Relaxed structures from a DFT study of AlH3I adsorbed on Al-terminated γ-TiAl(110)

They can include metastable forms and reference structures, such as a clean host or a free molecule. Learned potentials proposed many of the starting structures, and made any amorphous part.

A slab (Al49H3ITi36), relaxed in rev-vdW-DF2 with the first 48 atoms held:
89
Lattice="12.1905 0 0 -4.0635 11.2331 0 0 0 25" pbc="T T F"
Al 0 1.404 6
Al 4.064 1.404 6
Al 8.127 1.404 6
Al 0 4.212 6
Al 4.064 4.212 6
Al 8.127 4.212 6
Al 0 7.021 6
Al 4.064 7.021 6
Al 8.127 7.021 6
Al 0 9.829 6
Al 4.064 9.829 6
Al 8.127 9.829 6
Ti 2.032 0 7.404
Ti 6.095 0 7.404
Ti 10.159 0 7.404
Ti 2.032 2.808 7.404
Ti 6.095 2.808 7.404
Ti 10.159 2.808 7.404
Ti -2.032 5.617 7.404
Ti 2.032 5.617 7.404
Ti 6.095 5.617 7.404
Ti -2.032 8.425 7.404
Ti 2.032 8.425 7.404
Ti 6.095 8.425 7.404
Al 0 1.404 8.808
Al 4.064 1.404 8.808
Al 8.127 1.404 8.808
Al 0 4.212 8.808
Al 4.064 4.212 8.808
Al 8.127 4.212 8.808
Al 0 7.021 8.808
Al 4.064 7.021 8.808
Al 8.127 7.021 8.808
Al 0 9.829 8.808
Al 4.064 9.829 8.808
Al 8.127 9.829 8.808
Ti 2.032 0 10.212
Ti 6.095 0 10.212
Ti 10.159 0 10.212
Ti 2.032 2.808 10.212
Ti 6.095 2.808 10.212
Ti 10.159 2.808 10.212
Ti -2.032 5.617 10.212
Ti 2.032 5.617 10.212
Ti 6.095 5.617 10.212
Ti -2.032 8.425 10.212
Ti 2.032 8.425 10.212
Ti 6.095 8.425 10.212
Al 0.006 1.407 11.633
Al 4.058 1.382 11.625
Al 8.128 1.425 11.633
Al 0 4.236 11.647
Al 4.059 4.192 11.606
Al 8.136 4.224 11.645
Al 4.072 7.023 11.602
Al -0.006 9.8 11.649
Al 8.133 9.82 11.641
Al 4.066 9.856 11.61
Al -0.008 7.021 11.669
Al 8.12 7.019 11.671
Ti 6.102 0.001 13.03
Ti 10.14 0.046 13.036
Ti 2.05 2.792 13.021
Ti 6.045 2.787 13.037
Ti 10.191 2.837 13.034
Ti 2.117 5.616 13.016
Ti 6.035 5.575 13.017
Ti 2.128 8.435 13.024
Ti 6.044 8.47 13.013
Ti -2.023 11.201 13.025
Ti 10.124 5.642 13.245
Ti -2.084 8.394 13.242
Al 0.093 4.218 14.348
Al 8.025 4.191 14.336
Al 0.076 9.811 14.345
Al 8.024 9.857 14.341
Al 0.02 1.413 14.358
Al 4.049 1.361 14.363
Al 8.126 1.44 14.352
Al 4.053 4.183 14.36
Al 0.223 7.022 14.377
Al 4.091 7.025 14.366
Al 4.072 9.872 14.357
Al 7.658 7.021 14.541
H 9.605 5.237 14.998
H -2.582 8.804 15.001
Al -2.171 7.02 15.585
H 8.329 7.016 16.137
I -0.918 7.025 17.798

A slab (Al49H3ITi36), relaxed in rev-vdW-DF2 with the first 48 atoms held:
89
Lattice="12.1905 0 0 -4.0635 11.2331 0 0 0 25" pbc="T T F"
Al 0 1.404 6
Al 4.064 1.404 6
Al 8.127 1.404 6
Al 0 4.212 6
Al 4.064 4.212 6
Al 8.127 4.212 6
Al 0 7.021 6
Al 4.064 7.021 6
Al 8.127 7.021 6
Al 0 9.829 6
Al 4.064 9.829 6
Al 8.127 9.829 6
Ti 2.032 0 7.404
Ti 6.095 0 7.404
Ti 10.159 0 7.404
Ti 2.032 2.808 7.404
Ti 6.095 2.808 7.404
Ti 10.159 2.808 7.404
Ti -2.032 5.617 7.404
Ti 2.032 5.617 7.404
Ti 6.095 5.617 7.404
Ti -2.032 8.425 7.404
Ti 2.032 8.425 7.404
Ti 6.095 8.425 7.404
Al 0 1.404 8.808
Al 4.064 1.404 8.808
Al 8.127 1.404 8.808
Al 0 4.212 8.808
Al 4.064 4.212 8.808
Al 8.127 4.212 8.808
Al 0 7.021 8.808
Al 4.064 7.021 8.808
Al 8.127 7.021 8.808
Al 0 9.829 8.808
Al 4.064 9.829 8.808
Al 8.127 9.829 8.808
Ti 2.032 0 10.212
Ti 6.095 0 10.212
Ti 10.159 0 10.212
Ti 2.032 2.808 10.212
Ti 6.095 2.808 10.212
Ti 10.159 2.808 10.212
Ti -2.032 5.617 10.212
Ti 2.032 5.617 10.212
Ti 6.095 5.617 10.212
Ti -2.032 8.425 10.212
Ti 2.032 8.425 10.212
Ti 6.095 8.425 10.212
Al -0.001 1.384 11.633
Al 4.069 1.427 11.625
Al 8.121 1.402 11.633
Al -0.002 4.186 11.61
Al 4.069 4.242 11.65
Al 8.121 4.222 11.64
Al -0.009 7.019 11.602
Al 0.004 9.85 11.606
Al 4.064 9.806 11.648
Al 8.118 9.818 11.644
Al 4.071 7.021 11.67
Al 8.134 7.023 11.67
Ti 2.082 0.024 13.037
Ti 6.076 0.017 13.022
Ti 2.025 2.81 13.031
Ti 6.087 2.842 13.026
Ti 10.176 2.763 13.035
Ti -1.981 5.573 13.011
Ti 1.934 5.608 13.025
Ti 1.945 8.427 13.017
Ti -1.973 8.468 13.016
Ti 6.064 11.205 13.034
Ti 6.15 5.649 13.243
Ti 6.133 8.401 13.246
Al 3.988 4.233 14.344
Al 8.231 4.186 14.341
Al 3.97 9.824 14.348
Al 8.23 9.852 14.336
Al 0.001 1.37 14.352
Al 4.077 1.45 14.363
Al 8.107 1.396 14.358
Al -0.01 4.171 14.357
Al -0.029 7.018 14.366
Al 3.841 7.021 14.378
Al 0.009 9.86 14.36
Al 8.596 7.021 14.542
H 6.648 5.24 15.001
H 6.648 8.806 14.999
Al 6.237 7.023 15.585
H 7.928 7.026 16.141
I 4.972 7.015 17.792

A slab (Al49H3ITi36), relaxed in rev-vdW-DF2 with the first 48 atoms held:
89
Lattice="12.1905 0 0 -4.0635 11.2331 0 0 0 25" pbc="T T F"
Al 0 1.404 6
Al 4.064 1.404 6
Al 8.127 1.404 6
Al 0 4.212 6
Al 4.064 4.212 6
Al 8.127 4.212 6
Al 0 7.021 6
Al 4.064 7.021 6
Al 8.127 7.021 6
Al 0 9.829 6
Al 4.064 9.829 6
Al 8.127 9.829 6
Ti 2.032 0 7.404
Ti 6.095 0 7.404
Ti 10.159 0 7.404
Ti 2.032 2.808 7.404
Ti 6.095 2.808 7.404
Ti 10.159 2.808 7.404
Ti -2.032 5.617 7.404
Ti 2.032 5.617 7.404
Ti 6.095 5.617 7.404
Ti -2.032 8.425 7.404
Ti 2.032 8.425 7.404
Ti 6.095 8.425 7.404
Al 0 1.404 8.808
Al 4.064 1.404 8.808
Al 8.127 1.404 8.808
Al 0 4.212 8.808
Al 4.064 4.212 8.808
Al 8.127 4.212 8.808
Al 0 7.021 8.808
Al 4.064 7.021 8.808
Al 8.127 7.021 8.808
Al 0 9.829 8.808
Al 4.064 9.829 8.808
Al 8.127 9.829 8.808
Ti 2.032 0 10.212
Ti 6.095 0 10.212
Ti 10.159 0 10.212
Ti 2.032 2.808 10.212
Ti 6.095 2.808 10.212
Ti 10.159 2.808 10.212
Ti -2.032 5.617 10.212
Ti 2.032 5.617 10.212
Ti 6.095 5.617 10.212
Ti -2.032 8.425 10.212
Ti 2.032 8.425 10.212
Ti 6.095 8.425 10.212
Al 0.006 1.419 11.627
Al 8.125 1.407 11.622
Al 0.009 4.237 11.643
Al 4.056 4.199 11.634
Al 8.129 4.208 11.618
Al 4.069 7.015 11.638
Al 8.125 7.018 11.621
Al 4.07 9.828 11.628
Al 8.121 9.83 11.628
Al 4.055 1.378 11.652
Al 0.003 7.038 11.666
Al -0.004 9.824 11.672
Ti 10.162 0.022 12.962
Ti 6.09 2.783 13.031
Ti 10.167 2.837 13.018
Ti 6.105 5.589 12.99
Ti 6.112 8.408 12.999
Ti 2.028 2.806 13.057
Ti 2.073 5.638 13.096
Ti 10.12 5.647 13.063
Ti -2.115 8.439 13.107
Ti 2.106 8.431 13.114
Ti -2.107 11.215 13.109
Ti 2.091 11.207 13.091
Al 8.166 1.421 14.349
Al 8.116 4.197 14.344
Al -0.037 1.434 14.36
Al 4.061 1.374 14.361
Al -0.008 4.244 14.358
Al 4.088 4.191 14.362
Al -0.011 7.045 14.383
Al -0.005 9.82 14.382
Al 4.082 7.002 14.537
Al 8.106 6.985 14.492
Al 4.117 9.873 14.506
Al 8.041 9.855 14.552
Al 6.011 8.494 15.788
H 4.68 7.297 16.139
H 7.278 9.723 16.135
H 4.796 9.669 16.191
I 7.6 6.856 17.299

A slab (Al49H3ITi36), relaxed in rev-vdW-DF2 with the first 48 atoms held:
89
Lattice="12.1905 0 0 -4.0635 11.2331 0 0 0 25" pbc="T T F"
Al 0 1.404 6
Al 4.064 1.404 6
Al 8.127 1.404 6
Al 0 4.212 6
Al 4.064 4.212 6
Al 8.127 4.212 6
Al 0 7.021 6
Al 4.064 7.021 6
Al 8.127 7.021 6
Al 0 9.829 6
Al 4.064 9.829 6
Al 8.127 9.829 6
Ti 2.032 0 7.404
Ti 6.095 0 7.404
Ti 10.159 0 7.404
Ti 2.032 2.808 7.404
Ti 6.095 2.808 7.404
Ti 10.159 2.808 7.404
Ti -2.032 5.617 7.404
Ti 2.032 5.617 7.404
Ti 6.095 5.617 7.404
Ti -2.032 8.425 7.404
Ti 2.032 8.425 7.404
Ti 6.095 8.425 7.404
Al 0 1.404 8.808
Al 4.064 1.404 8.808
Al 8.127 1.404 8.808
Al 0 4.212 8.808
Al 4.064 4.212 8.808
Al 8.127 4.212 8.808
Al 0 7.021 8.808
Al 4.064 7.021 8.808
Al 8.127 7.021 8.808
Al 0 9.829 8.808
Al 4.064 9.829 8.808
Al 8.127 9.829 8.808
Ti 2.032 0 10.212
Ti 6.095 0 10.212
Ti 10.159 0 10.212
Ti 2.032 2.808 10.212
Ti 6.095 2.808 10.212
Ti 10.159 2.808 10.212
Ti -2.032 5.617 10.212
Ti 2.032 5.617 10.212
Ti 6.095 5.617 10.212
Ti -2.032 8.425 10.212
Ti 2.032 8.425 10.212
Ti 6.095 8.425 10.212
Al -0.005 1.4 11.638
Al 8.136 1.394 11.619
Al -0.006 4.216 11.637
Al 8.137 4.222 11.619
Al -0.002 7.018 11.634
Al 4.063 7.01 11.637
Al 8.132 7.028 11.629
Al -0.002 9.836 11.634
Al 4.066 9.82 11.629
Al 8.128 9.837 11.635
Al 4.069 1.414 11.675
Al 4.068 4.206 11.677
Ti 10.143 2.806 13.04
Ti 6.136 5.626 13.027
Ti 10.148 5.623 13.046
Ti -2.037 8.432 13.035
Ti 2.021 8.42 13.028
Ti 6.106 8.422 13.037
Ti 2.067 11.222 13.022
Ti 6.079 11.229 13.048
Ti 2.029 0.019 13.078
Ti 1.949 2.81 13.088
Ti 6.202 2.811 13.054
Ti 2.018 5.599 13.078
H 4.858 2.809 14.249
Al 4.081 7.059 14.345
Al 0.019 9.788 14.348
Al -0.04 1.396 14.382
Al 8.153 1.391 14.4
Al -0.041 4.219 14.384
Al 8.158 4.223 14.397
Al -0.015 7.02 14.358
Al 8.137 7.03 14.368
Al 4.065 9.822 14.364
Al 8.12 9.832 14.358
Al 3.931 1.263 14.545
Al 3.931 4.359 14.542
Al 5.905 2.809 15.74
H 4.632 1.625 16.109
H 4.631 3.99 16.109
I 7.503 2.792 17.746

A slab (Al49H3ITi36), relaxed in rev-vdW-DF2 with the first 48 atoms held:
89
Lattice="12.1905 0 0 -4.0635 11.2331 0 0 0 25" pbc="T T F"
Al 0 1.404 6
Al 4.064 1.404 6
Al 8.127 1.404 6
Al 0 4.212 6
Al 4.064 4.212 6
Al 8.127 4.212 6
Al 0 7.021 6
Al 4.064 7.021 6
Al 8.127 7.021 6
Al 0 9.829 6
Al 4.064 9.829 6
Al 8.127 9.829 6
Ti 2.032 0 7.404
Ti 6.095 0 7.404
Ti 10.159 0 7.404
Ti 2.032 2.808 7.404
Ti 6.095 2.808 7.404
Ti 10.159 2.808 7.404
Ti -2.032 5.617 7.404
Ti 2.032 5.617 7.404
Ti 6.095 5.617 7.404
Ti -2.032 8.425 7.404
Ti 2.032 8.425 7.404
Ti 6.095 8.425 7.404
Al 0 1.404 8.808
Al 4.064 1.404 8.808
Al 8.127 1.404 8.808
Al 0 4.212 8.808
Al 4.064 4.212 8.808
Al 8.127 4.212 8.808
Al 0 7.021 8.808
Al 4.064 7.021 8.808
Al 8.127 7.021 8.808
Al 0 9.829 8.808
Al 4.064 9.829 8.808
Al 8.127 9.829 8.808
Ti 2.032 0 10.212
Ti 6.095 0 10.212
Ti 10.159 0 10.212
Ti 2.032 2.808 10.212
Ti 6.095 2.808 10.212
Ti 10.159 2.808 10.212
Ti -2.032 5.617 10.212
Ti 2.032 5.617 10.212
Ti 6.095 5.617 10.212
Ti -2.032 8.425 10.212
Ti 2.032 8.425 10.212
Ti 6.095 8.425 10.212
Al 4.068 1.411 11.624
Al 8.124 1.411 11.625
Al -0.007 4.199 11.633
Al 4.066 4.216 11.633
Al 8.132 4.222 11.635
Al -0.002 7.019 11.63
Al 4.062 7.021 11.634
Al 8.131 7.04 11.643
Al 0.002 9.824 11.626
Al 4.059 9.822 11.632
Al -0.002 1.384 11.652
Al 8.128 9.843 11.664
Ti 6.091 0.009 12.976
Ti 2.027 2.793 13.046
Ti 6.102 2.832 13.03
Ti -2.031 5.627 13.049
Ti 2.015 5.596 13.008
Ti 10.158 2.795 13.051
Ti 6.113 5.641 13.053
Ti 2.024 8.411 13.061
Ti 6.064 8.449 13.078
Ti -1.991 8.452 13.075
Ti -1.935 11.224 13.099
Ti 6.003 11.223 13.103
H 1.979 9.846 14.234
Al 4.073 7.003 14.349
Al 0 1.374 14.358
Al 4.106 1.431 14.367
Al 8.085 1.425 14.366
Al 0.002 4.2 14.363
Al 4.06 4.227 14.351
Al 8.13 4.228 14.359
Al -0.018 7.003 14.353
Al 8.136 7.055 14.362
Al 8.132 9.849 14.366
Al -0.1 9.844 14.616
Al 4.164 9.837 14.606
Al 2.034 8.538 15.802
H 0.731 9.697 16.172
H 3.321 9.717 16.154
I 2.075 6.946 17.782
